Relaxed structures from a DFT study of these cases:
- a Ga vacancy with added H near the interface of amorphous HfO2 on amorphous InGa3Zn2O8
- a Ga vacancy near the interface of amorphous HfO2 on amorphous InGa3Zn2O8

They can include metastable forms and reference structures, such as a clean host or a free molecule. Learned potentials proposed many of the starting structures, and made any amorphous part.

A periodic cell (Ga29HHf40In10O160Zn20), relaxed in r2SCAN:
260
Lattice="11 0 0 0 11 0 0 0 25.96" pbc="T T T"
Ga 0.858 4.835 0.19
O 0.626 1.331 0.382
Ga 1.804 9.351 0.548
O 4.507 5.732 0.726
O 4.276 10.984 0.661
O 0.508 8.062 0.822
O 10.264 5.825 0.944
O 3.441 8.451 0.905
Zn 4.765 1.883 0.987
In 9.733 2.433 1.092
O 7.682 9.962 1.308
Zn 7.276 0.851 1.709
O 1.827 5.507 1.669
O 7.17 5.855 1.696
Zn 7.068 7.964 1.777
In 9.779 9.808 1.812
O 1.043 10.363 1.933
Ga 1.402 1.292 2.13
O 6.214 2.616 2.137
Zn 5.708 4.57 2.084
Ga 4.493 9.772 2.094
O 3.156 2.027 2.18
Ga 0.502 6.769 2.264
O 9.017 7.78 2.314
O 0.588 3.035 2.382
O 9.333 0.852 2.461
O 8.885 3.714 2.547
Ga 8.887 5.599 2.516
In 3.463 6.765 2.455
Zn 2.63 3.842 2.701
O 5.225 8.077 2.852
O 5.76 0.06 2.985
O 1.707 7.847 3.151
O 4.238 4.91 3.376
O 3.339 10.159 3.484
Zn 7.548 2.856 3.628
O 10.581 5.793 3.552
Zn 4.046 1.01 3.707
Ga 1.494 9.653 3.727
Ga 0.165 4.07 3.891
O 10.303 9.635 3.96
O 1.169 0.751 4.055
O 8.156 6.048 4.26
In 10.08 0.789 4.495
In 9.039 7.95 4.47
Ga 6.735 10.665 4.474
O 1.901 4.282 4.559
Ga 5.435 7.889 4.71
O 7.086 8.899 4.686
O 8.01 1.001 4.914
O 3.476 6.917 4.884
O 10.246 2.956 5.03
O 6.601 3.561 5.101
Ga 3.462 5.066 5.168
O 3.679 1.961 5.278
Ga 7.221 5.194 5.544
O 1.608 9.322 5.592
O 5.905 6.447 5.712
O 5.874 0.265 5.988
In 1.898 1.201 6.01
Ga 2.758 8.04 6.141
Zn 5.056 2.905 6.172
O 4.582 8.706 6.348
O 9.672 7.919 6.432
O 10.801 0.307 6.534
Zn 10.997 9.287 6.686
Ga 7.467 1.157 6.752
Ga 10.468 3.396 6.801
O 4.094 4.546 6.836
Ga 4.742 10.398 7.118
O 1.06 2.607 7.309
O 10.57 5.141 7.261
O 7.953 5.207 7.261
O 3.028 0.005 7.399
Zn 5.644 7.217 7.408
O 9.096 2.318 7.572
O 6.324 2.358 7.581
Ga 9.178 6.597 7.634
O 2.043 7.471 7.728
O 8.305 10.765 7.73
Ga 9.935 0.599 8.199
O 7.364 7.611 8.304
Zn 0.828 5.958 8.405
O 5.779 10.421 8.626
In 7.72 3.646 8.665
O 0.369 9.826 8.657
Ga 4.202 4.693 8.772
Ga 7.437 9.43 8.772
O 4.56 6.654 8.893
Ga 2.18 10.299 8.89
Zn 1.803 2.617 8.996
O 3.796 2.897 9.143
O 10.228 6.967 9.123
Zn 5.465 1.626 9.194
Ga 2.874 7.397 9.447
O 6.063 4.663 9.617
O 2.383 5.466 9.567
O 3.491 9.187 9.571
O 1.954 0.729 9.975
O 9.904 1.013 10.03
Ga 10.707 8.568 9.953
O 8.947 9.344 10.015
O 7.202 2.119 10.103
In 6.364 6.678 10.193
O 8.875 4.183 10.508
O 6.432 8.858 10.476
H 9.32 5.046 10.621
O 1.391 7.859 10.604
Ga 4.879 9.957 10.623
O 4.85 0.776 10.781
O 1.217 3.07 10.761
Ga 8.332 1.01 11.028
Zn 0.469 0.389 11.119
In 3.259 2.003 11.229
Ga 1.828 4.816 11.319
Ga 7.981 9.002 11.548
Zn 7.224 3.537 11.581
O 3.508 4.039 11.694
O 8.084 6.994 11.663
O 0.074 5.225 11.756
O 5.026 6.675 11.801
O 0.003 9.554 11.837
In 10.346 3.185 12.043
O 7.769 10.692 12.237
O 4.658 9.484 12.383
O 8.313 2.127 12.54
Ga 4.688 5.072 12.53
Ga 1.135 8.035 12.486
O 10.965 1.274 12.794
O 2.82 0.901 12.931
O 2.164 6.362 12.862
O 6.224 4.186 12.994
O 7.652 7.718 12.959
Zn 5.604 8.003 13.095
Zn 10.353 10.41 13.447
O 1.306 3.616 13.477
O 10.656 7.404 13.481
Zn 3.495 10.205 13.629
Hf 0.302 5.46 13.83
O 9.71 4.173 13.854
O 2.142 8.664 14.034
Hf 7.413 0.884 14.118
Hf 1.556 1.827 14.153
O 4.293 5.266 14.383
Zn 9.106 7.44 14.6
O 5.726 2.059 14.721
Hf 3.168 6.94 14.702
O 8.899 10.683 14.718
O 4.976 7.949 14.899
O 0.51 10.777 15.03
Hf 5.729 4.051 15.058
O 6.12 10.631 15.256
O 8.456 2.138 15.375
O 1.68 5.692 15.379
O 3.038 2.419 15.521
O 3.299 10.59 15.529
O 7.319 5.091 15.621
O 10.078 5.946 15.645
O 0.415 2.122 15.836
Hf 9.133 4.105 15.821
O 7.989 8.047 15.983
Hf 9.922 0.829 16.124
Hf 4.588 1.004 16.119
Hf 1.575 9.47 16.148
Hf 6.15 8.882 16.407
O 2.738 7.721 16.592
O 0 8.112 16.688
O 5.396 3.942 17.045
O 10.95 4.106 17.053
Hf 0.676 6.199 17.075
Hf 1.825 2.981 17.165
O 5.497 7.176 17.516
O 10.102 10.375 17.511
O 5.94 1.198 17.616
O 8.42 4.241 17.736
Hf 9.132 8.492 17.716
Hf 6.825 5.586 17.818
O 9.508 1.815 17.901
O 3.488 1.87 17.908
O 4.926 9.706 17.916
O 7.472 9.662 17.904
O 2.11 10.14 17.886
O 2.175 4.824 18.015
Hf 3.693 8.064 18.435
O 1.035 1.811 18.61
O 8.241 6.841 18.605
Hf 5.265 2.824 18.818
Hf 10.049 3.633 18.904
O 10.745 5.756 18.902
O 1.657 7.508 18.97
Hf 6.392 10.925 19.218
Hf 10.056 0.407 19.272
Hf 2.656 0.504 19.332
O 6.068 4.745 19.445
O 10.129 8.436 19.52
O 3.843 6.443 19.667
O 6.907 2.078 19.8
Hf 1.773 5.615 19.917
O 4.619 0.921 19.996
O 3.241 9.409 20.081
O 8.341 10.793 20.115
O 0.764 10.781 20.192
O 0.71 3.911 20.34
O 8.843 4.527 20.261
O 4.165 3.432 20.437
Hf 9.459 6.498 20.431
O 9.835 2.078 20.474
Hf 0.965 8.763 20.5
O 6.12 9.732 20.927
O 2.35 1.6 21.149
Hf 4.733 5.311 21.19
Hf 7.61 3.244 21.282
O 0.399 6.793 21.256
O 8.031 7.671 21.286
Hf 0.544 2.292 21.534
O 2.65 5.589 21.742
Hf 8.086 9.613 21.802
Hf 4.353 9.036 21.864
O 10.245 9.458 21.92
Hf 4.199 2.002 22.009
O 6.634 4.888 21.988
O 5.282 7.171 22.013
O 2.269 8.433 22.145
O 6.218 2.132 22.499
O 9.142 5.722 22.462
O 4.213 10.953 22.519
O 8.695 2.809 22.937
O 4.232 3.967 22.904
Hf 7.233 6.665 22.937
O 0.468 3.472 23.13
Hf 1.619 6.755 23.076
O 0.412 0.926 23.23
O 7.191 8.693 23.48
O 8.652 10.754 23.479
Hf 10.642 10.142 23.729
Hf 9.646 4.38 23.869
O 3.161 1.707 24.019
O 0.31 8.195 23.957
O 4.267 8.914 24.01
Hf 7.098 2.195 24.401
O 3.091 6.354 24.401
O 0.304 5.784 24.512
O 5.785 5.956 24.456
Hf 3.914 10.853 24.557
O 6.06 0.303 24.682
Hf 1.259 2.168 24.664
O 8.467 6.57 24.725
Hf 4.132 4.473 24.792
O 1.914 10.287 24.948
O 8.016 3.929 25.049
Hf 7.483 9.95 25.143
O 5.415 2.994 25.398
Hf 10.179 7.349 25.393
Hf 4.625 7.447 25.353
O 10.661 3.488 25.521
O 2.32 3.812 25.473
O 9.588 9.41 25.497
Zn 7.188 5.481 25.801
O 8.202 1.279 25.878
O 6.279 8.38 25.956

A periodic cell (Ga29HHf40In10O160Zn20), relaxed in r2SCAN:
260
Lattice="11 0 0 0 11 0 0 0 25.96" pbc="T T T"
O 6.293 8.382 0.003
Ga 0.859 4.84 0.195
O 0.637 1.334 0.385
Ga 1.812 9.352 0.558
O 4.518 5.735 0.724
O 4.291 10.981 0.663
O 0.516 8.061 0.829
O 3.451 8.452 0.912
Zn 4.774 1.882 0.992
O 10.271 5.83 0.951
In 9.74 2.428 1.097
O 7.691 9.961 1.318
Zn 7.285 0.849 1.724
O 1.835 5.505 1.674
O 7.178 5.854 1.708
Zn 7.074 7.963 1.791
In 9.784 9.798 1.835
O 1.044 10.361 1.942
Ga 1.408 1.287 2.14
O 6.224 2.607 2.143
Zn 5.725 4.562 2.104
Ga 4.504 9.771 2.103
O 3.163 2.023 2.183
Ga 0.511 6.767 2.273
O 9.02 7.776 2.338
O 0.594 3.03 2.388
O 9.345 0.846 2.47
O 8.888 3.71 2.546
Ga 8.893 5.596 2.533
In 3.475 6.76 2.461
Zn 2.635 3.839 2.701
O 5.234 8.072 2.865
O 5.772 0.052 3
O 1.719 7.844 3.158
O 4.245 4.901 3.376
O 3.345 10.164 3.485
Zn 7.562 2.851 3.641
O 10.591 5.788 3.559
Zn 4.061 1.013 3.714
Ga 1.507 9.649 3.738
Ga 0.174 4.064 3.9
O 10.311 9.621 3.986
O 1.177 0.745 4.066
O 8.171 6.029 4.284
In 10.086 0.781 4.51
In 9.048 7.931 4.503
Ga 6.744 10.654 4.493
O 1.911 4.273 4.56
Ga 5.452 7.867 4.725
O 7.098 8.887 4.699
O 8.016 0.991 4.929
O 3.495 6.899 4.888
O 10.239 2.953 5.028
O 6.598 3.564 5.094
Ga 3.475 5.046 5.174
O 3.694 1.965 5.283
Ga 7.247 5.173 5.584
O 1.628 9.306 5.602
O 5.936 6.438 5.739
O 5.884 0.251 6.008
In 1.917 1.198 6.018
Ga 2.772 8.017 6.15
Zn 5.076 2.901 6.189
O 4.59 8.686 6.353
O 10.812 0.293 6.541
O 9.687 7.888 6.473
Zn 0.002 9.278 6.671
Ga 7.48 1.147 6.775
Ga 10.46 3.377 6.802
O 4.099 4.541 6.849
Ga 4.753 10.372 7.127
O 1.065 2.607 7.297
O 10.605 5.122 7.256
O 7.989 5.152 7.293
O 3.047 0.006 7.412
Zn 5.661 7.204 7.433
O 9.11 2.278 7.571
O 6.343 2.357 7.59
Ga 9.21 6.542 7.674
O 2.06 7.435 7.735
O 8.312 10.73 7.738
Ga 9.936 0.573 8.212
O 7.393 7.566 8.337
Zn 0.886 5.908 8.385
O 0.383 9.829 8.649
O 5.784 10.344 8.638
In 7.783 3.596 8.758
Ga 4.234 4.689 8.79
Ga 7.458 9.392 8.786
O 4.579 6.656 8.915
Ga 2.187 10.328 8.905
Zn 1.78 2.68 8.993
O 3.776 2.897 9.143
Zn 5.441 1.609 9.175
O 10.282 6.912 9.165
Ga 2.881 7.39 9.464
O 6.049 4.632 9.623
O 2.401 5.483 9.631
O 3.469 9.181 9.579
Ga 10.732 8.564 9.913
O 1.912 0.773 9.961
O 9.868 0.983 10.046
O 8.98 9.289 10.027
O 7.138 1.996 10.099
In 6.411 6.629 10.211
O 8.81 4.108 10.537
O 6.458 8.826 10.508
O 1.376 7.886 10.627
Ga 4.892 9.914 10.606
O 4.793 0.727 10.738
O 1.169 3.155 10.739
H 10.501 5.83 11.002
Zn 0.445 0.427 11.128
Ga 8.287 0.973 11.056
In 3.259 1.988 11.199
Ga 1.894 4.802 11.412
Zn 7.239 3.548 11.56
Ga 8.018 8.954 11.568
O 3.573 4.003 11.7
O 0.035 5.351 11.659
O 8.101 6.974 11.722
O 5.038 6.667 11.803
In 10.203 3.254 11.885
O 0.041 9.624 11.901
O 7.823 10.625 12.279
O 4.612 9.482 12.376
Ga 4.733 5.061 12.535
Ga 1.128 8.1 12.5
O 8.2 2.071 12.583
O 10.901 1.389 12.759
O 2.133 6.367 12.847
O 2.735 0.943 12.928
O 6.261 4.186 13.004
O 7.632 7.689 13.012
Zn 5.588 8.021 13.088
O 1.322 3.785 13.282
O 10.622 7.422 13.447
Zn 10.348 10.504 13.463
Zn 3.466 10.259 13.611
O 9.74 4.197 13.805
Hf 0.276 5.527 13.866
Hf 7.396 0.888 14.138
Hf 1.471 1.986 14.056
O 2.132 8.665 14.052
O 4.306 5.261 14.388
Zn 9.053 7.414 14.59
O 5.689 2.069 14.721
Hf 3.179 6.939 14.706
O 8.914 10.713 14.753
O 4.971 7.945 14.902
Hf 5.784 4.067 15.044
O 0.553 10.888 15.054
O 6.101 10.632 15.266
O 8.413 2.159 15.391
O 1.672 5.681 15.379
O 2.937 2.401 15.492
O 3.336 10.558 15.529
O 7.376 5.099 15.605
O 10.101 5.953 15.632
O 0.273 2.317 15.694
Hf 9.191 4.078 15.816
O 7.983 8.052 15.997
Hf 9.927 0.875 16.12
Hf 4.563 1.023 16.11
Hf 1.579 9.504 16.129
Hf 6.147 8.895 16.415
O 2.72 7.706 16.589
O 0.006 8.135 16.672
O 5.422 3.957 17.03
Hf 1.799 3.014 17.136
O 10.969 4.155 17.098
Hf 0.711 6.242 17.099
O 5.495 7.179 17.509
O 10.125 10.401 17.497
O 5.921 1.202 17.607
O 8.445 4.264 17.715
Hf 9.14 8.519 17.709
Hf 6.845 5.602 17.805
O 9.5 1.842 17.899
O 3.484 1.912 17.888
O 4.94 9.699 17.947
O 7.482 9.691 17.896
O 2.145 10.128 17.877
O 2.202 4.839 18.015
Hf 3.691 8.073 18.433
O 1.024 1.778 18.518
O 8.254 6.864 18.601
Hf 5.265 2.845 18.802
Hf 10.044 3.655 18.914
O 10.756 5.782 18.915
O 1.655 7.511 18.961
Hf 6.391 10.94 19.218
Hf 10.059 0.419 19.26
Hf 2.658 0.518 19.31
O 6.076 4.765 19.431
O 10.137 8.462 19.514
O 3.843 6.463 19.677
O 6.906 2.092 19.79
Hf 1.779 5.62 19.924
O 4.612 0.933 19.984
O 3.231 9.417 20.084
O 8.346 10.808 20.115
O 0.771 10.797 20.174
O 0.726 3.901 20.317
O 8.838 4.546 20.26
O 4.179 3.447 20.435
Hf 9.464 6.52 20.43
O 9.848 2.089 20.468
Hf 0.974 8.779 20.503
O 6.125 9.755 20.937
O 2.346 1.623 21.124
Hf 4.738 5.324 21.191
Hf 7.603 3.256 21.281
O 0.407 6.807 21.257
O 8.035 7.69 21.285
Hf 0.542 2.301 21.547
O 2.652 5.594 21.747
Hf 8.092 9.63 21.805
Hf 4.354 9.047 21.864
O 10.259 9.474 21.921
Hf 4.196 2.013 22.003
O 6.636 4.901 21.985
O 5.29 7.185 22.015
O 2.273 8.443 22.152
O 6.217 2.14 22.494
O 9.148 5.735 22.457
O 4.205 10.965 22.516
O 8.695 2.826 22.932
O 4.236 3.976 22.905
Hf 7.242 6.676 22.939
O 0.466 3.487 23.132
Hf 1.623 6.763 23.081
O 0.422 0.934 23.233
O 7.216 8.697 23.49
O 8.662 10.766 23.484
Hf 10.65 10.148 23.735
Hf 9.639 4.398 23.879
O 3.159 1.715 24.016
O 0.312 8.2 23.961
O 4.282 8.924 24.011
Hf 7.101 2.195 24.401
O 3.1 6.364 24.401
O 0.31 5.79 24.517
O 5.795 5.964 24.456
Hf 3.919 10.861 24.559
O 6.064 0.305 24.675
Hf 1.262 2.18 24.67
O 8.483 6.546 24.725
Hf 4.139 4.48 24.796
O 1.923 10.285 24.955
O 8.014 3.926 25.056
Hf 7.492 9.959 25.154
O 5.416 2.993 25.398
Hf 10.184 7.354 25.4
Hf 4.635 7.455 25.356
O 10.661 3.493 25.525
O 2.325 3.821 25.473
O 9.593 9.41 25.502
Zn 7.188 5.48 25.811
O 8.203 1.274 25.881

A periodic cell (Ga29HHf40In10O160Zn20, charge -1, net moment 1 μB), relaxed in r2SCAN:
260
Lattice="11 0 0 0 11 0 0 0 25.96" pbc="T T T"
O 6.289 8.39 0.016
Ga 0.851 4.835 0.188
O 0.62 1.322 0.372
Ga 1.809 9.342 0.535
O 4.432 5.824 0.63
O 4.332 0.002 0.663
O 0.518 8.044 0.82
O 3.459 8.48 0.883
Zn 4.822 1.911 1.01
O 10.271 5.823 0.956
In 9.728 2.409 1.084
O 7.704 9.953 1.326
Zn 7.289 0.814 1.749
O 1.834 5.479 1.668
O 7.133 5.764 1.789
Zn 7.061 7.93 1.786
In 9.786 9.789 1.82
O 1.037 10.348 1.922
Ga 1.413 1.274 2.119
Ga 4.515 9.751 2.075
O 3.173 2.012 2.163
O 6.305 2.488 2.229
Ga 0.537 6.749 2.266
O 8.992 7.746 2.317
O 0.604 3.01 2.375
In 3.516 6.725 2.384
O 9.348 0.847 2.503
Ga 8.908 5.597 2.528
O 8.94 3.703 2.571
Zn 2.625 3.819 2.678
Zn 5.979 4.39 2.656
O 5.247 8.044 2.845
O 5.777 10.982 3.036
O 1.758 7.821 3.129
O 4.235 4.875 3.367
O 3.343 10.144 3.446
O 10.61 5.786 3.555
Zn 4.081 0.979 3.67
Ga 1.526 9.621 3.705
Zn 7.81 2.679 3.757
Ga 0.15 4.04 3.876
O 10.329 9.589 3.949
O 1.191 0.727 4.048
O 8.212 6.015 4.304
In 10.123 0.716 4.538
O 1.892 4.25 4.541
In 9.071 7.918 4.491
Ga 6.758 10.633 4.529
Ga 5.47 7.838 4.698
O 7.122 8.864 4.697
O 6.546 3.679 4.842
O 3.521 6.895 4.864
O 8.041 0.985 4.969
O 10.215 2.925 5.016
Ga 3.434 5.052 5.147
O 3.719 1.915 5.248
Ga 7.282 5.168 5.603
O 1.655 9.317 5.575
O 5.963 6.425 5.737
In 1.952 1.129 5.999
O 5.936 0.233 6.056
Zn 5.107 2.912 6.058
Ga 2.809 8.029 6.113
O 4.621 8.695 6.307
O 9.765 7.849 6.428
O 10.856 0.257 6.55
Zn 0.063 9.234 6.718
Ga 10.493 3.341 6.795
O 4.096 4.51 6.786
Ga 7.511 1.102 6.876
Ga 4.791 10.346 7.148
O 10.67 5.086 7.225
O 1.108 2.562 7.271
O 8.056 5.082 7.291
Zn 5.742 7.282 7.4
O 3.09 10.987 7.423
O 6.335 2.424 7.48
O 9.13 2.259 7.564
Ga 9.257 6.523 7.635
O 2.123 7.449 7.703
O 8.396 10.64 7.694
Ga 9.971 0.557 8.225
O 7.473 7.563 8.273
Zn 0.937 5.906 8.362
O 5.83 10.258 8.64
Ga 4.297 4.694 8.695
O 0.469 9.757 8.653
In 7.795 3.559 8.836
Ga 7.572 9.363 8.834
Zn 1.889 2.546 8.938
O 4.664 6.695 8.867
Ga 2.241 10.299 8.929
Zn 5.484 1.74 9.146
O 3.866 2.859 9.105
O 10.35 6.88 9.096
Ga 2.975 7.41 9.414
O 6.054 4.594 9.47
O 2.531 5.474 9.516
O 7.306 1.57 9.616
O 3.55 9.197 9.615
Ga 10.813 8.49 9.936
O 2.014 0.742 9.995
O 9.993 0.911 10.021
In 6.476 6.612 10.148
O 9.056 9.121 10.065
O 6.607 8.836 10.524
Ga 5.041 9.948 10.541
O 1.482 7.819 10.596
O 4.928 0.812 10.704
O 1.485 3.162 10.701
O 8.945 3.332 10.669
H 9.045 6.011 10.764
Zn 0.504 0.312 11.108
Ga 8.38 1.389 11.075
In 3.344 2.063 11.247
O 8.163 5.917 11.16
Ga 2.032 4.963 11.309
O 3.67 4.1 11.726
O 0.223 5.253 11.681
Ga 8.123 9.106 11.664
In 10.695 3.208 11.842
O 5.163 6.758 11.796
O 0.084 9.545 11.851
O 8.226 10.844 12.243
Zn 8.008 4.207 12.302
O 4.836 9.624 12.361
Ga 4.851 5.16 12.55
Ga 1.167 8.072 12.48
O 7.678 2.182 12.629
O 10.938 1.312 12.742
O 2.222 6.38 12.827
O 2.86 0.93 12.9
Zn 5.822 8.109 13.104
O 7.764 8.114 13.117
O 6.361 4.419 13.217
Zn 10.135 10.499 13.337
O 10.695 7.391 13.436
O 1.221 3.55 13.526
Zn 3.562 10.214 13.583
O 9.556 4.273 13.661
Hf 0.287 5.468 13.767
O 2.189 8.705 13.988
Hf 7.346 0.953 14.155
Hf 1.555 1.724 14.187
O 4.226 5.284 14.376
Zn 9.026 7.538 14.482
Hf 3.183 6.988 14.679
O 5.671 2.112 14.814
O 8.812 10.722 14.816
O 4.982 7.986 14.859
O 0.427 10.774 14.934
Hf 5.629 4.093 15.123
O 1.645 5.755 15.325
O 5.988 10.651 15.269
O 8.476 2.216 15.361
O 3.16 10.711 15.444
O 3.032 2.479 15.516
O 10.045 5.963 15.552
O 7.242 5.145 15.703
Hf 9.046 4.188 15.783
O 0.471 2.042 15.898
O 7.978 8.018 16.045
Hf 9.886 0.846 16.129
Hf 4.542 1.006 16.148
Hf 1.523 9.516 16.108
Hf 6.153 8.901 16.387
O 2.729 7.794 16.559
O 10.968 8.125 16.67
O 10.904 4.112 16.98
Hf 0.617 6.202 17.009
O 5.345 4.027 17.127
Hf 1.812 3.003 17.155
O 5.472 7.221 17.519
O 10.113 10.397 17.519
O 5.923 1.243 17.632
O 8.418 4.28 17.718
Hf 9.112 8.525 17.708
Hf 6.802 5.63 17.844
O 2.081 10.21 17.84
O 9.468 1.826 17.918
O 3.459 1.9 17.917
O 7.455 9.716 17.899
O 4.891 9.758 17.874
O 2.13 4.869 17.971
Hf 3.67 8.109 18.409
O 1.004 1.878 18.645
O 8.221 6.878 18.635
Hf 5.249 2.858 18.841
Hf 10.043 3.65 18.875
O 10.723 5.78 18.863
O 1.647 7.557 18.958
Hf 6.378 10.964 19.221
Hf 10.036 0.434 19.283
Hf 2.629 0.536 19.333
O 6.079 4.769 19.493
O 10.113 8.459 19.523
O 3.831 6.477 19.654
O 6.894 2.102 19.818
Hf 1.76 5.66 19.879
O 4.598 0.949 19.999
O 3.221 9.452 20.062
O 8.325 10.815 20.128
O 8.84 4.543 20.246
O 0.752 10.804 20.183
O 0.689 3.963 20.334
O 4.144 3.465 20.449
Hf 9.447 6.518 20.417
O 9.819 2.107 20.485
Hf 0.947 8.788 20.49
O 6.109 9.754 20.934
O 2.334 1.634 21.157
Hf 4.716 5.347 21.201
O 0.385 6.814 21.231
Hf 7.601 3.282 21.285
O 8.026 7.686 21.298
Hf 0.532 2.348 21.525
O 2.628 5.606 21.712
Hf 8.076 9.624 21.808
Hf 4.333 9.067 21.856
O 10.236 9.482 21.918
Hf 4.182 2.039 22.02
O 6.623 4.912 22.009
O 5.273 7.202 22.027
O 2.254 8.451 22.132
O 6.203 2.161 22.508
O 9.138 5.733 22.463
O 4.197 10.986 22.515
O 4.22 4.005 22.921
O 8.668 2.849 22.959
Hf 7.244 6.666 22.958
O 0.444 3.498 23.14
Hf 1.602 6.763 23.054
O 0.403 0.943 23.223
O 7.23 8.687 23.515
O 8.652 10.767 23.486
Hf 10.637 10.157 23.725
Hf 9.609 4.413 23.913
O 3.152 1.727 24.024
O 0.287 8.199 23.951
O 4.267 8.959 23.988
O 3.098 6.386 24.333
Hf 7.094 2.196 24.405
O 0.304 5.795 24.522
O 5.811 5.963 24.461
Hf 3.92 10.88 24.562
O 6.066 0.31 24.662
Hf 1.246 2.18 24.654
Hf 4.126 4.503 24.826
O 8.476 6.476 24.761
O 1.92 10.295 24.947
O 8.015 3.898 25.122
Hf 7.492 9.97 25.163
Hf 4.638 7.467 25.311
O 5.417 3.009 25.415
Hf 10.168 7.349 25.398
O 10.656 3.488 25.529
O 2.312 3.823 25.468
O 9.59 9.407 25.505
O 8.207 1.242 25.875
Zn 7.111 5.415 25.881
